Relaxed structures from a DFT study of Si on Ga's site at the As core of the 30° Shockley partial in GaAs (F-43m)

They can include metastable forms and reference structures, such as a clean host or a free molecule. Learned potentials proposed many of the starting structures, and made any amorphous part.

The defect in the dipole's cell (As288Ga287Si, charge -2, net moment 1 μB), relaxed in r2SCAN:
576
Lattice="21.4436 -19.6645 0.9696 20.3312 19.6645 -0.8532 0 0 16.0337" pbc="T T T"
As 12.5 9.4 -0.366
Ga 28.734 10.24 -0.289
As 17.196 6.127 -0.192
As 24.158 6.127 -0.157
Ga 19.515 6.94 -0.158
Ga 26.463 6.947 -0.21
As 19.497 9.395 -0.168
As 26.436 9.399 -0.211
Ga 14.832 10.211 -0.239
Ga 21.814 10.214 -0.161
As 14.859 12.673 -0.209
As 21.825 12.669 -0.124
Ga 17.191 13.485 -0.134
Ga 24.139 13.496 -0.149
As 24.191 15.946 -0.084
As 17.254 15.94 -0.046
Ga 19.586 16.775 -0.015
As 12.841 -0.426 0.096
Ga 12.949 -2.867 0.231
Ga 26.862 -2.861 0.23
Ga 10.707 -6.198 0.425
As 10.664 -3.749 0.408
As 31.646 -3.588 0.39
Ga 31.627 -6.071 0.49
As 8.4 -6.989 0.603
Ga 6.167 -2.855 0.761
Ga 34.003 -2.809 0.858
As 6.243 -0.413 0.978
Ga 3.979 0.415 0.955
As 41.194 -0.426 1.117
Ga 38.916 0.412 1.169
As 4.241 2.869 1.212
As 34.162 -0.366 1.279
Ga 6.621 3.632 1.3
As 6.654 6.11 1.38
Ga 34.492 3.748 1.505
As 34.532 6.189 1.535
Ga 8.994 6.915 1.549
Ga 11.333 10.248 1.611
As 11.419 2.789 1.692
As 32.192 2.997 1.671
As 13.69 6.121 1.715
Ga 29.913 7.006 1.667
As 29.897 9.444 1.691
As 9.427 -0.551 1.803
Ga 13.725 3.655 1.792
Ga 27.681 3.684 1.844
As 27.626 6.14 1.786
Ga 16.014 6.939 1.797
Ga 22.994 6.939 1.847
As 16.006 9.399 1.779
As 22.968 9.392 1.84
Ga 18.331 10.213 1.833
Ga 25.277 10.211 1.804
As 25.273 12.659 1.84
As 30.044 -0.409 1.948
As 18.433 2.855 1.896
As 25.385 2.857 1.903
Ga 20.742 3.669 1.909
As 20.683 6.123 1.854
As 18.35 12.67 1.871
Ga 20.673 13.492 1.891
As 23.223 -0.421 2.039
Ga 18.564 0.403 2.034
Ga 25.521 0.403 2.001
As 20.731 15.946 1.973
Ga 23.056 16.785 1.953
As 16.269 -0.415 2.055
Ga 11.615 0.342 2.087
As 18.729 -16.789 2.21
Ga 21.046 -15.961 2.182
As 21.045 -3.687 2.18
Ga 16.382 -2.865 2.183
Ga 23.357 -2.873 2.184
As 21.112 -13.504 2.254
Ga 16.505 -12.667 2.309
Ga 23.436 -12.688 2.269
As 16.508 -10.218 2.328
As 23.456 -10.23 2.29
Ga 18.818 -9.405 2.286
Ga 25.784 -9.422 2.337
As 18.794 -6.953 2.264
As 25.774 -6.963 2.304
Ga 14.154 -6.14 2.323
Ga 21.106 -6.14 2.251
As 14.083 -3.694 2.255
As 28.055 -3.682 2.278
Ga 30.375 -2.823 2.315
Ga 11.873 -9.405 2.436
As 11.851 -6.957 2.442
Ga 28.099 -6.14 2.374
Ga 32.169 0.656 2.372
As 30.455 -10.267 2.479
As 32.797 -6.938 2.53
Ga 9.518 -2.841 2.469
Ga 7.245 -6.183 2.633
As 7.263 -3.754 2.712
Ga 35.139 -6.152 2.753
As 35.193 -3.694 2.841
Ga 37.551 -2.892 2.938
As 2.844 -0.416 2.964
Ga 0.56 0.415 3.031
Ga 7.574 0.373 3.005
As 37.781 -0.438 3.155
Ga 35.502 0.365 3.248
As 7.793 2.828 3.333
As 35.618 2.854 3.459
Ga 33.379 7.011 3.55
Ga 10.167 3.589 3.613
As 10.168 6.077 3.591
As 12.501 9.406 3.644
Ga 31.086 3.854 3.684
As 31.053 6.269 3.675
Ga 12.495 6.928 3.692
Ga 28.741 10.233 3.72
As 14.934 2.849 3.832
As 28.844 2.864 3.835
As 17.195 6.125 3.817
As 24.162 6.125 3.849
Ga 26.467 6.953 3.796
As 19.495 9.393 3.84
As 26.437 9.402 3.797
Ga 14.831 10.219 3.77
Ga 21.812 10.213 3.849
As 14.854 12.683 3.802
As 21.917 2.852 3.924
Ga 17.249 3.669 3.882
Ga 24.218 3.671 3.901
Ga 19.513 6.938 3.851
As 21.822 12.667 3.886
Ga 17.188 13.489 3.879
Ga 24.136 13.493 3.862
As 24.176 15.946 3.941
As 19.754 -0.417 4.042
As 26.631 -0.423 4.048
Ga 15.089 0.399 4.048
Ga 22.05 0.399 4.028
Ga 28.915 0.382 3.972
As 17.247 15.945 3.973
Ga 19.58 16.777 3.995
As 12.805 -0.438 4.109
As 22.193 -16.786 4.177
Ga 17.581 -15.964 4.232
Ga 24.532 -15.965 4.19
As 17.561 -3.686 4.19
As 24.534 -3.695 4.212
Ga 19.865 -2.868 4.167
Ga 26.851 -2.868 4.246
As 17.645 -13.505 4.296
As 24.595 -13.505 4.273
Ga 19.958 -12.686 4.266
Ga 26.936 -12.706 4.34
As 19.972 -10.229 4.288
Ga 15.349 -9.4 4.338
Ga 22.29 -9.414 4.29
As 15.322 -6.954 4.319
As 22.272 -6.959 4.265
Ga 17.626 -6.136 4.263
Ga 24.593 -6.15 4.292
Ga 12.936 -2.88 4.274
As 13.043 -10.214 4.418
As 26.96 -10.237 4.354
As 29.303 -6.94 4.404
As 31.662 -3.586 4.395
Ga 29.293 -9.417 4.457
Ga 10.69 -6.144 4.468
Ga 31.633 -6.071 4.496
As 10.651 -3.7 4.465
As 8.398 -6.992 4.612
Ga 6.16 -2.892 4.755
Ga 34.042 -2.847 4.851
As 6.313 -0.436 4.936
Ga 32.251 0.652 4.855
Ga 4.036 0.418 4.97
As 41.163 -0.423 5.134
Ga 38.874 0.412 5.203
As 4.247 2.876 5.223
As 34.37 -0.432 5.275
Ga 6.608 3.675 5.313
As 6.651 6.138 5.392
Ga 34.511 3.758 5.477
As 34.537 6.199 5.53
As 32.229 2.978 5.633
Ga 8.996 6.921 5.563
Ga 11.333 10.251 5.621
As 11.398 2.794 5.688
As 13.685 6.115 5.725
Ga 29.906 7.012 5.707
As 29.895 9.446 5.714
Ga 13.721 3.648 5.8
Ga 27.672 3.686 5.822
As 27.621 6.141 5.794
Ga 16.011 6.935 5.805
As 16.004 9.396 5.785
As 22.966 9.389 5.848
Ga 18.329 10.209 5.841
Ga 25.275 10.207 5.813
As 30.241 -0.352 5.942
As 18.439 2.855 5.905
As 25.377 2.855 5.911
Ga 20.747 3.669 5.918
As 20.685 6.122 5.862
Ga 22.996 6.937 5.853
As 18.349 12.665 5.878
As 25.269 12.654 5.852
Ga 20.67 13.489 5.899
As 16.304 -0.42 6.046
Ga 18.589 0.403 6.03
Ga 25.484 0.401 6.035
As 20.723 15.943 5.982
Ga 23.04 16.784 5.967
As 23.197 -0.425 6.058
Ga 11.589 0.357 6.087
As 18.721 -16.788 6.221
Ga 21.043 -15.961 6.192
As 21.036 -3.688 6.187
Ga 16.401 -2.87 6.192
Ga 23.348 -2.876 6.193
As 21.111 -13.504 6.262
Ga 16.508 -12.663 6.312
Ga 23.436 -12.686 6.277
As 16.507 -10.214 6.334
As 23.459 -10.227 6.298
Ga 18.816 -9.403 6.294
Ga 25.788 -9.418 6.346
As 18.79 -6.952 6.271
As 25.782 -6.956 6.312
Ga 14.161 -6.15 6.331
Ga 21.101 -6.14 6.259
As 14.113 -3.705 6.267
As 28.078 -3.663 6.283
Ga 30.403 -2.786 6.313
Ga 11.881 -9.43 6.438
As 11.867 -6.995 6.433
Ga 28.11 -6.127 6.38
As 30.456 -10.263 6.49
As 32.795 -6.935 6.542
Ga 7.24 -6.191 6.64
Ga 9.543 -2.96 6.558
As 7.248 -3.76 6.728
Ga 35.135 -6.149 6.773
As 35.181 -3.69 6.875
Ga 37.534 -2.879 6.957
As 2.85 -0.417 6.952
Ga 0.572 0.417 7.016
Ga 7.396 0.389 6.995
As 9.583 -0.6 7.057
As 37.7 -0.418 7.198
Ga 35.408 0.446 7.329
As 7.767 2.827 7.328
As 35.6 2.906 7.475
Ga 10.16 3.568 7.629
As 10.162 6.062 7.603
Ga 33.379 6.99 7.558
Ga 31.086 3.729 7.671
As 31.074 6.18 7.672
Ga 12.489 6.922 7.701
As 12.498 9.401 7.652
Ga 28.73 10.239 7.729
As 14.943 2.842 7.837
As 28.814 2.884 7.834
As 17.197 6.127 7.825
Ga 26.462 6.943 7.807
As 19.494 9.394 7.849
As 26.434 9.393 7.806
Ga 14.831 10.211 7.779
As 14.859 12.673 7.808
Ga 28.998 0.44 7.906
As 21.918 2.85 7.935
Ga 17.251 3.672 7.887
Ga 24.22 3.672 7.911
As 24.156 6.124 7.859
Ga 19.515 6.939 7.859
Ga 21.81 10.212 7.857
As 21.817 12.666 7.896
Ga 17.191 13.485 7.884
Ga 24.129 13.492 7.87
As 26.698 -0.412 8.025
Ga 15.157 0.391 8.043
Ga 22.038 0.397 8.047
As 17.254 15.941 7.973
As 24.165 15.943 7.951
Ga 19.586 16.775 8.005
As 12.895 -0.438 8.08
As 19.746 -0.419 8.058
As 22.194 -16.785 8.183
Ga 17.582 -15.958 8.245
Ga 24.531 -15.963 8.202
As 17.562 -3.689 8.208
As 24.542 -3.689 8.217
Ga 19.865 -2.871 8.181
Ga 26.861 -2.861 8.246
As 17.643 -13.5 8.305
As 24.595 -13.504 8.281
Ga 19.957 -12.684 8.274
As 19.974 -10.226 8.295
Ga 15.345 -9.411 8.349
Ga 22.292 -9.412 8.298
As 15.321 -6.963 8.331
As 22.275 -6.956 8.271
Ga 17.625 -6.14 8.275
Ga 24.597 -6.146 8.298
Ga 12.953 -2.889 8.273
Ga 26.934 -12.703 8.359
As 13.039 -10.231 8.432
As 26.958 -10.236 8.367
As 29.3 -6.94 8.415
As 31.647 -3.586 8.406
Ga 29.292 -9.416 8.468
Ga 10.73 -6.25 8.476
Ga 31.628 -6.07 8.507
As 10.72 -3.846 8.499
As 8.401 -6.996 8.618
Ga 6.136 -2.867 8.757
Ga 34.004 -2.808 8.874
As 6.212 -0.413 8.976
Ga 3.957 0.417 9
As 41.193 -0.425 9.123
Ga 38.916 0.412 9.179
As 4.231 2.872 9.238
As 34.163 -0.365 9.293
Ga 6.604 3.651 9.33
As 6.648 6.121 9.406
Ga 34.492 3.749 9.519
As 34.531 6.19 9.548
Ga 8.993 6.911 9.574
Ga 11.331 10.247 9.63
As 11.418 2.781 9.701
As 32.192 2.996 9.687
As 13.689 6.116 9.731
Ga 29.912 6.997 9.683
As 29.898 9.433 9.705
Ga 13.728 3.651 9.803
As 27.625 6.135 9.803
Ga 16.013 6.937 9.814
As 16.004 9.397 9.796
Ga 25.276 10.209 9.818
As 18.437 2.854 9.913
As 25.384 2.855 9.92
Ga 20.745 3.669 9.926
Ga 27.68 3.68 9.861
As 20.684 6.123 9.871
Ga 22.995 6.938 9.864
As 22.967 9.39 9.857
Ga 18.329 10.211 9.851
As 18.346 12.668 9.89
As 25.272 12.656 9.855
Ga 20.667 13.49 9.911
As 9.493 -0.609 9.951
As 30.043 -0.409 9.965
Ga 25.52 0.402 10.019
As 20.723 15.944 10
Ga 23.045 16.782 9.985
As 16.309 -0.423 10.07
As 23.221 -0.422 10.057
Ga 11.7 0.341 10.068
Ga 18.591 0.403 10.052
As 18.728 -16.788 10.226
Ga 21.045 -15.96 10.2
As 21.046 -3.687 10.195
Ga 16.4 -2.873 10.211
Ga 23.357 -2.874 10.2
As 21.111 -13.503 10.27
Ga 16.504 -12.669 10.325
Ga 23.435 -12.688 10.286
As 16.508 -10.219 10.344
As 23.455 -10.23 10.307
Ga 18.817 -9.406 10.302
As 18.794 -6.954 10.279
As 25.773 -6.964 10.323
Ga 14.166 -6.155 10.344
Ga 21.105 -6.14 10.267
As 14.106 -3.708 10.285
As 28.054 -3.682 10.295
Ga 30.375 -2.823 10.332
Ga 25.784 -9.424 10.359
Ga 28.098 -6.139 10.392
Ga 32.17 0.655 10.388
As 30.455 -10.269 10.499
Ga 11.887 -9.449 10.463
As 11.879 -7.016 10.473
As 32.796 -6.938 10.548
Ga 9.551 -2.954 10.487
Ga 7.242 -6.183 10.639
As 7.256 -3.75 10.716
Ga 35.138 -6.153 10.771
As 35.192 -3.694 10.858
Ga 37.549 -2.892 10.956
As 2.805 -0.42 10.986
Ga 7.508 0.345 11.013
Ga 0.533 0.417 11.047
As 37.782 -0.438 11.169
Ga 35.503 0.365 11.263
As 7.794 2.804 11.339
As 35.617 2.855 11.475
Ga 10.17 3.559 11.639
As 10.168 6.056 11.61
Ga 33.384 6.996 11.574
Ga 31.086 3.85 11.702
As 31.054 6.264 11.693
Ga 12.491 6.919 11.709
As 12.498 9.399 11.661
Ga 28.741 10.216 11.732
As 14.937 2.844 11.845
As 17.196 6.125 11.833
Ga 26.466 6.949 11.813
As 26.436 9.398 11.812
Ga 14.828 10.215 11.788
As 14.851 12.68 11.819
As 21.918 2.852 11.942
As 28.844 2.862 11.853
Ga 17.25 3.669 11.897
Ga 24.219 3.67 11.919
As 24.162 6.124 11.866
Ga 19.514 6.939 11.868
As 19.496 9.394 11.857
Ga 21.813 10.214 11.866
As 21.825 12.669 11.903
Ga 17.184 13.487 11.897
Ga 24.139 13.496 11.874
Ga 15.13 0.394 12.048
Ga 22.055 0.4 12.05
Ga 28.914 0.381 11.989
As 17.24 15.943 11.992
As 24.198 15.947 11.964
Ga 19.572 16.776 12.016
As 12.856 -0.437 12.111
As 19.76 -0.417 12.068
As 26.631 -0.423 12.066
As 22.187 -16.786 12.197
Ga 17.58 -15.965 12.249
Ga 24.527 -15.962 12.216
As 17.577 -3.689 12.215
As 24.534 -3.695 12.23
Ga 19.876 -2.868 12.188
As 17.644 -13.506 12.313
As 24.592 -13.504 12.293
Ga 19.957 -12.686 12.282
As 19.972 -10.229 12.305
Ga 22.29 -9.414 12.307
As 15.332 -6.961 12.341
As 22.272 -6.959 12.282
Ga 17.635 -6.139 12.285
Ga 24.592 -6.149 12.309
Ga 12.961 -2.877 12.295
Ga 26.851 -2.868 12.263
Ga 26.936 -12.715 12.373
As 13.053 -10.234 12.449
As 26.96 -10.243 12.377
Ga 15.354 -9.407 12.359
As 29.302 -6.941 12.422
As 31.66 -3.587 12.412
Ga 29.292 -9.42 12.477
Ga 10.713 -6.23 12.49
Ga 31.632 -6.072 12.513
As 10.672 -3.785 12.518
As 8.4 -7.009 12.613
Ga 6.174 -2.845 12.746
Ga 34.041 -2.847 12.868
Ga 32.253 0.65 12.872
As 6.255 -0.407 12.992
Ga 3.99 0.413 12.987
As 41.15 -0.423 13.155
Ga 38.865 0.412 13.223
As 4.243 2.868 13.242
As 34.373 -0.433 13.291
Ga 6.625 3.621 13.343
As 6.655 6.101 13.417
Ga 34.512 3.753 13.498
As 34.539 6.193 13.556
Ga 8.995 6.907 13.579
Ga 11.33 10.246 13.637
As 11.395 2.745 13.716
As 32.229 2.976 13.651
As 13.68 6.1 13.739
Ga 29.908 7.008 13.724
As 29.896 9.443 13.73
As 9.432 -0.711 13.832
Ga 13.711 3.628 13.814
Ga 27.672 3.685 13.84
As 27.621 6.141 13.812
Ga 16.006 6.927 13.821
As 16.001 9.389 13.802
Ga 25.288 10.22 13.828
As 18.439 2.857 13.922
As 25.378 2.856 13.929
Ga 20.748 3.672 13.935
As 20.689 6.127 13.879
Ga 23 6.944 13.87
As 22.976 9.399 13.864
Ga 18.327 10.205 13.858
As 18.348 12.662 13.895
As 25.289 12.676 13.863
Ga 20.669 13.488 13.916
As 30.242 -0.352 13.959
As 20.725 15.941 13.998
Ga 23.043 16.784 13.978
As 16.299 -0.417 14.072
As 23.198 -0.424 14.08
Ga 11.623 0.288 14.103
Ga 18.587 0.406 14.054
Ga 25.485 0.401 14.055
As 18.717 -16.788 14.239
Ga 21.038 -15.961 14.211
As 21.042 -3.688 14.209
Ga 16.415 -2.867 14.21
Ga 23.352 -2.875 14.212
As 21.108 -13.503 14.28
Ga 16.51 -12.666 14.331
Ga 23.433 -12.686 14.296
As 23.457 -10.227 14.316
Ga 18.819 -9.405 14.313
As 18.794 -6.954 14.293
As 25.782 -6.956 14.329
Ga 14.171 -6.153 14.349
Ga 21.104 -6.14 14.278
As 14.126 -3.704 14.285
As 28.077 -3.663 14.3
Ga 30.403 -2.786 14.331
As 16.51 -10.217 14.355
Ga 25.787 -9.418 14.365
Ga 28.109 -6.127 14.397
As 30.455 -10.273 14.506
Ga 11.887 -9.448 14.467
As 11.882 -7.013 14.467
Si 9.564 -2.935 14.484
As 32.793 -6.939 14.558
Ga 7.275 -6.191 14.645
As 7.321 -3.731 14.718
Ga 35.132 -6.151 14.79
As 35.177 -3.691 14.893
Ga 37.529 -2.88 14.975
As 2.825 -0.419 14.972
Ga 0.556 0.418 15.04
Ga 7.579 0.288 15.08
As 37.699 -0.419 15.221
Ga 35.408 0.444 15.349
As 7.816 2.769 15.357
As 35.6 2.902 15.495
As 10.169 6.059 15.616
Ga 33.379 6.989 15.582
Ga 10.176 3.566 15.653
Ga 31.087 3.73 15.688
As 31.074 6.181 15.692
Ga 12.492 6.921 15.716
Ga 28.999 0.44 15.924
As 14.936 2.848 15.855
As 28.815 2.885 15.851
Ga 17.248 3.671 15.904
Ga 24.22 3.674 15.928
As 26.701 -0.411 16.042
As 21.918 2.852 15.952
As 19.739 -0.417 16.081
Ga 15.116 0.398 16.052
Ga 22.034 0.399 16.067
As 22.193 -16.785 16.2
Ga 24.532 -15.963 16.217
As 17.565 -3.687 16.228
As 24.543 -3.688 16.235
Ga 19.867 -2.869 16.2
Ga 17.581 -15.959 16.264
As 17.643 -13.501 16.324
As 24.594 -13.504 16.298
Ga 19.957 -12.684 16.293
As 19.975 -10.227 16.314
Ga 22.293 -9.412 16.316
As 22.277 -6.956 16.29
Ga 17.627 -6.138 16.294
Ga 24.598 -6.144 16.315
Ga 26.937 -12.712 16.372
As 26.959 -10.242 16.381
Ga 15.347 -9.409 16.368
As 15.322 -6.96 16.353
As 29.299 -6.941 16.431
As 13.041 -10.231 16.461
Ga 29.291 -9.418 16.482
